Relaxed structures from a DFT study of the aqueous equilibrium [Au(NH3)3(H2O)]³⁺ + NH3 ⇌ [Au(NH3)4]³⁺ + H2O

They can include metastable forms and fragments. Learned potentials proposed many of the starting structures.

A dissolved species (1 Au, 12 H and 4 N atoms, charge +3, singlet), relaxed in B3LYP-D4 in a continuum of water:
17
pbc="F F F"
Au 0 -0.001 0.001
N -0.83 -1.573 -1.03
H -0.136 -2.272 -1.32
H -1.53 -2.054 -0.449
H -1.3 -1.225 -1.877
N 0.83 1.571 1.031
H 1.22 2.255 0.367
H 1.593 1.245 1.639
H 0.15 2.06 1.625
N 1.878 -0.687 -0.469
H 1.963 -0.837 -1.484
H 2.052 -1.585 0.004
H 2.622 -0.037 -0.189
N -1.878 0.687 0.469
H -2.049 0.581 1.478
H -1.963 1.685 0.233
H -2.622 0.186 -0.031

A dissolved species (1 Au, 12 H and 4 N atoms, charge +3, singlet), relaxed in B3LYP-D4 in a continuum of water:
17
pbc="F F F"
Au 0.001 0.003 0.003
N 2.018 -0.359 -0.161
H 2.422 0.137 -0.966
H 2.18 -1.367 -0.291
H 2.536 -0.059 0.675
N -2.017 0.361 0.159
H -2.371 0.9 -0.641
H -2.246 0.889 1.01
H -2.525 -0.534 0.191
N -0.176 0.013 -2.045
H -1.028 -0.479 -2.345
H -0.229 0.984 -2.385
H 0.62 -0.441 -2.51
N 0.176 -0.012 2.051
H 0.542 0.892 2.378
H -0.724 -0.178 2.519
H 0.822 -0.751 2.359

A dissolved species (1 Au, 12 H and 4 N atoms, charge +3, singlet), relaxed in B3LYP-D4 in a continuum of water:
17
pbc="F F F"
Au 0 0 -0.003
N 0.036 -0.42 -2.015
H 0.984 -0.333 -2.404
H -0.288 -1.384 -2.176
H -0.573 0.215 -2.547
N -0.032 0.428 2.006
H -0.649 1.223 2.216
H -0.374 -0.388 2.532
H 0.903 0.666 2.359
N 1.916 -0.717 0.196
H 2.138 -1.422 -0.519
H 2.059 -1.157 1.114
H 2.59 0.055 0.102
N -1.919 0.709 -0.189
H -1.899 1.711 -0.427
H -2.437 0.216 -0.928
H -2.453 0.599 0.683

A dissolved species (1 Au, 12 H and 4 N atoms, charge +3, singlet), relaxed in B3LYP-D4 in a continuum of water:
17
pbc="F F F"
Au -0.003 -0.001 0.005
N -0.824 -1.578 -1.027
H -0.165 -2.36 -1.128
H -1.66 -1.941 -0.552
H -1.099 -1.27 -1.97
N 0.828 1.574 1.03
H 1.147 2.292 0.365
H 1.639 1.265 1.582
H 0.165 2.015 1.68
N 1.871 -0.692 -0.474
H 1.942 -0.869 -1.485
H 2.056 -1.576 0.021
H 2.616 -0.031 -0.222
N -1.878 0.695 0.475
H -2.07 0.537 1.474
H -1.945 1.705 0.291
H -2.621 0.233 -0.065

A dissolved species with 12 outer waters (1 Au, 36 H, 4 N and 12 O atoms, charge +3, singlet), relaxed in B3LYP-D4 in a continuum of water:
53
pbc="F F F"
Au 0.852 0.226 -0.026
N 0.094 -1.302 -1.165
H 0.78 -2.047 -1.367
H -0.685 -1.742 -0.643
H -0.289 -0.938 -2.055
N 1.537 1.749 1.172
H 1.136 2.643 0.832
H 2.569 1.81 1.193
H 1.173 1.569 2.119
N 2.734 -0.568 -0.2
H 2.937 -0.848 -1.18
H 2.755 -1.418 0.393
H 3.458 0.094 0.125
N -1.019 1.044 0.225
H -1.245 0.961 1.227
H -0.961 2.052 -0.001
H -1.775 0.6 -0.333
O -0.166 3.805 0.082
H 0.039 4.338 -0.7
H -0.596 4.42 0.724
O -3.09 -0.258 -1.278
H -2.649 -0.295 -2.155
H -3.996 0.105 -1.42
O 3.208 -1.735 -2.816
H 2.765 -2.528 -2.44
H 2.602 -1.411 -3.5
O 1.893 -3.652 -1.323
H 1.962 -3.563 -0.341
H 1.46 -4.501 -1.492
O -0.333 -2.027 2.344
H -1.043 -2.1 1.662
H -0.618 -2.606 3.068
O -2.24 -2.225 0.366
H -2.707 -1.564 -0.204
H -2.609 -3.091 0.137
O -1.384 -0.332 -3.484
H -1.521 -0.939 -4.228
H -1.199 0.529 -3.893
O 2.061 -2.952 1.314
H 1.203 -2.662 1.712
H 2.507 -3.481 1.993
O 4.423 1.541 0.908
H 4.902 2.166 0.342
H 5.014 1.373 1.659
O -0.424 0.651 3.114
H -0.843 0.748 3.981
H -0.391 -0.32 2.944
O -5.636 0.725 -1.664
H -5.762 1.634 -1.349
H -6.312 0.21 -1.195
O -1.375 5.462 1.916
H -0.917 5.462 2.772
H -2.281 5.185 2.127
